Relaxed crystal structures

K2Zn2PdO4 (Pbam), relaxed in r2SCAN:
{"group": "Pbam", "cell": {"a": 11.212, "b": 9.647, "c": 3.092}, "sites": [["Pd", "2a", 0, 0, 0], ["O", "4h", 0.0914, 0.0868, 0.5], ["Zn", "4h", 0.2529, 1.0354, 0.5], ["O", "4g", 0.3485, 1.0181, 0], ["K", "4h", 1.0167, 0.3383, 0.5]]}

K2Zn2PdO4 (P42/m), relaxed in r2SCAN:
{"group": "P4_2/m", "cell": {"a": 9.384, "c": 3.146}, "sites": [["Pd", "2c", 0, 0.5, 0], ["Zn", "4j", 0.2133, 0.9725, 0], ["O", "4j", 0.416, 0.88, 0], ["O", "4j", 0.0944, 0.8042, 0], ["K", "4j", 0.3177, 0.275, 0]]}

KZnSiO2(BO3) (P212121), relaxed in r2SCAN:
{"group": "P2_12_12_1", "cell": {"a": 10.668, "b": 10.022, "c": 4.863}, "sites": [["K", "4a", 0.1106, 0.4433, 0.288], ["Zn", "4a", 0.3589, 0.9872, 0.1796], ["B", "4a", 0.2943, 0.2347, 0.8675], ["Si", "4a", 0.402, 0.2777, 0.3772], ["O", "4a", 0.2668, 0.1042, 0.9051], ["O", "4a", 0.4485, 0.1275, 0.3622], ["O", "4a", 0.5066, 0.3831, 0.4596], ["O", "4a", 0.3304, 0.3185, 0.0819], ["O", "4a", 0.2872, 0.2947, 0.6101]]}

NaZnSiO2(BO3) (I4), relaxed in r2SCAN:
{"group": "I4", "cell": {"a": 14.301, "c": 4.714}, "sites": [["Na", "8c", 0.3954, 0.9441, 0.02], ["Zn", "8c", 0.3281, 0.7873, 0.4032], ["B", "8c", 0.2083, 0.9006, 0.0252], ["Si", "8c", 0.2666, 0.9776, 0.5291], ["O", "8c", 0.2139, 0.8131, 0.132], ["O", "8c", 0.3667, 0.9202, 0.5273], ["O", "8c", 0.287, 0.0823, 0.6118], ["O", "8c", 0.2275, 0.976, 0.1994], ["O", "8c", 0.196, 0.9186, 0.7393]]}

KZnSiO2(BO3) (I-4), no spin, relaxed in r2SCAN:
{"group": "I-4", "cell": {"a": 14.802, "c": 5.064}, "sites": [["K", "8g", 0.324, 1.0485, 0.9073], ["Zn", "8g", 0.3129, 0.7847, 0.1711], ["B", "8g", 0.1832, 0.8987, 0.8984], ["Si", "8g", 0.2299, 0.9627, 0.3977], ["O", "8g", 0.2148, 0.8119, 0.9246], ["O", "8g", 0.3162, 0.8963, 0.3787], ["O", "8g", 0.2647, 0.0648, 0.4315], ["O", "8g", 0.174, 0.9542, 0.1159], ["O", "8g", 0.1675, 0.9354, 0.6534]]}

AgZnSiO2(BO3) (I-4), relaxed in r2SCAN:
{"group": "I-4", "cell": {"a": 14.825, "c": 4.925}, "sites": [["Ag", "8g", 0.3575, 0.09, 0.7989], ["Zn", "8g", 0.319, 0.7827, 0.2067], ["B", "8g", 0.1962, 0.8987, 0.897], ["Si", "8g", 0.2438, 0.9647, 0.3967], ["O", "8g", 0.2186, 0.8109, 0.9542], ["O", "8g", 0.3343, 0.9033, 0.3693], ["O", "8g", 0.2692, 0.067, 0.4716], ["O", "8g", 0.1945, 0.9629, 0.0984], ["O", "8g", 0.1784, 0.9227, 0.6323]]}

AgZnSiO2(BO3) (P65), relaxed in r2SCAN:
{"group": "P6_5", "cell": {"a": 14.554, "c": 5.019}, "sites": [["Ag", "6a", 0.6516, 0.2291, 0.7], ["Zn", "6a", 0.5683, 0.0789, 0.1721], ["B", "6a", 0.3971, 0.088, 0.8939], ["Si", "6a", 0.4316, 0.1772, 0.384], ["O", "6a", 0.4589, 0.0408, 0.889], ["O", "6a", 0.5485, 0.186, 0.3614], ["O", "6a", 0.4505, 0.2951, 0.3467], ["O", "6a", 0.3624, 0.1046, 0.1331], ["O", "6a", 0.3738, 0.1236, 0.6648]]}

KZnSiO2(BO3) (P65), no spin, relaxed in r2SCAN:
{"group": "P6_5", "cell": {"a": 15.061, "c": 5.007}, "sites": [["K", "6a", 0.3603, 0.2636, -0.0433], ["Zn", "6a", 0.5746, 0.0929, 0.199], ["B", "6a", 0.4147, 0.0907, 0.9168], ["Si", "6a", 0.451, 0.1826, 0.4243], ["O", "6a", 0.4621, 0.0345, 0.9256], ["O", "6a", 0.5576, 0.1864, 0.4168], ["O", "6a", 0.4408, 0.284, 0.4299], ["O", "6a", 0.3834, 0.1168, 0.153], ["O", "6a", 0.3813, 0.1141, 0.6859]]}

Zn2GaO2(BO3) (Pbam), relaxed in r2SCAN:
{"group": "Pbam", "cell": {"a": 9.384, "b": 12.193, "c": 3.001}, "sites": [["Zn", "2a", 0, 0, 0], ["Zn", "2d", 0, 0.5, 0.5], ["Zn", "4g", -0.0022, 0.2783, 0], ["Ga", "4h", 0.2388, 0.1168, 0.5], ["B", "4h", 0.2664, 0.3629, 0.5], ["O", "4h", 0.843, 0.04, 0.5], ["O", "4g", 0.3764, 0.0819, 0], ["O", "4h", 0.6203, 0.1381, 0.5], ["O", "4g", 0.1083, 0.1429, 0], ["O", "4h", 0.8385, 0.2358, 0.5]]}

Mg2GaO2(BO3) (Pbam), relaxed in r2SCAN:
{"group": "Pbam", "cell": {"a": 9.226, "b": 12.252, "c": 2.969}, "sites": [["Mg", "2a", 0, 0, 0], ["Mg", "2d", 0, 0.5, 0.5], ["Mg", "4g", 0.0012, 0.2812, 0], ["Ga", "4h", 0.2392, 0.1159, 0.5], ["B", "4h", 0.2722, 0.3601, 0.5], ["O", "4h", 0.8498, 0.0432, 0.5], ["O", "4g", 0.3801, 0.077, 0], ["O", "4h", 0.6238, 0.142, 0.5], ["O", "4g", 0.1104, 0.1431, 0], ["O", "4h", 0.8485, 0.2378, 0.5]]}

Zn2InO2(BO3) (Pbam), relaxed in r2SCAN:
{"group": "Pbam", "cell": {"a": 9.56, "b": 12.447, "c": 3.192}, "sites": [["Zn", "2a", 0, 0, 0], ["Zn", "2d", 0, 0.5, 0.5], ["Zn", "4g", 1.0058, 0.2827, 0], ["In", "4h", 0.2387, 0.1199, 0.5], ["B", "4h", 0.2752, 0.3637, 0.5], ["O", "4h", 0.8505, 0.0411, 0.5], ["O", "4g", 0.3926, 0.0823, 0], ["O", "4h", 0.6306, 0.1381, 0.5], ["O", "4g", 0.096, 0.1438, 0], ["O", "4h", 0.8501, 0.2312, 0.5]]}

AgZnSiO2(BO3) (I-4), relaxed in PBEsol:
{"group": "I-4", "cell": {"a": 14.87, "c": 4.948}, "sites": [["Ag", "8g", 0.3527, 0.0954, 0.7964], ["Zn", "8g", 0.3192, 0.7828, 0.212], ["B", "8g", 0.1982, 0.8985, 0.9012], ["Si", "8g", 0.2455, 0.9644, 0.4014], ["O", "8g", 0.2196, 0.8103, 0.957], ["O", "8g", 0.3363, 0.903, 0.3743], ["O", "8g", 0.2698, 0.0678, 0.4716], ["O", "8g", 0.1963, 0.9623, 0.1031], ["O", "8g", 0.1799, 0.9232, 0.6377]]}
